Relaxed crystal structures

NbSe4 (P4/mcc), relaxed in r2SCAN:
{"group": "P4/mcc", "cell": {"a": 5.951, "c": 6.445}, "sites": [["Nb", "2a", 0, 0, 0.25], ["Se", "8m", 0.1344, 0.3367, 0]]}

CuNb4Te2Se6 (C2/m), relaxed in r2SCAN:
{"group": "C2/m", "cell": {"a": 27.708, "b": 3.558, "c": 6.13, "beta": 100.48}, "sites": [["Cu", "2a", 0, 0, 0], ["Nb", "4i", 0.1155, 0, 0.0956], ["Nb", "4i", 0.384, 0, 0.3907], ["Te", "4i", 0.1867, 0, 0.8286], ["Se", "4i", 0.056, 0, 0.7119], ["Se", "4i", 0.3256, 0, 0.6829], ["Se", "4i", 0.4443, 0, 0.7772]]}

NaNb6Se8 (P-3), relaxed in r2SCAN:
{"group": "P-3", "cell": {"a": 10.073, "c": 3.51}, "sites": [["Na", "1a", 0, 0, 0], ["Nb", "6g", 0.1048, 0.4881, 0.2494], ["Se", "2d", "1/3", "2/3", 0.7497], ["Se", "6g", 0.0578, 0.721, 0.2512]]}

AgNb2Se4 (P3m1), relaxed in r2SCAN:
{"group": "P3m1", "cell": {"a": 3.521, "c": 14.284}, "sites": [["Ag", "1a", 0, 0, 0], ["Nb", "1a", 0, 0, 0.2489], ["Nb", "1b", "1/3", "2/3", 0.7083], ["Se", "1a", 0, 0, 0.5954], ["Se", "1a", 0, 0, 0.8231], ["Se", "1b", "1/3", "2/3", 0.1325], ["Se", "1b", "1/3", "2/3", 0.3619]]}

AgNb2Se4 (Pnma), relaxed in r2SCAN:
{"group": "Pnma", "cell": {"a": 12.211, "b": 3.509, "c": 14.825}, "sites": [["Ag", "4c", 0.2133, 0.25, 0.0198], ["Nb", "4c", 0.026, 0.25, 0.7505], ["Nb", "4c", 0.2058, 0.25, 0.2414], ["Se", "4c", 0.0382, 0.25, 0.1309], ["Se", "4c", 0.0535, 0.25, 0.3609], ["Se", "4c", 0.1926, 0.25, 0.6359], ["Se", "4c", 0.2051, 0.25, 0.8499]]}

CuNb4Te2Se6 (P63mc), relaxed in r2SCAN:
{"group": "P6_3mc", "cell": {"a": 7.133, "c": 14.126}, "sites": [["Cu", "2b", "1/3", "2/3", 0.4514], ["Nb", "2b", "1/3", "2/3", 0.2518], ["Nb", "6c", 0.8447, 0.1553, 0.2495], ["Te", "2b", "1/3", "2/3", 0.6265], ["Te", "2b", "1/3", "2/3", 0.874], ["Se", "6c", 0.1636, 0.8364, 0.3694], ["Se", "6c", 0.1693, 0.8307, 0.1326]]}
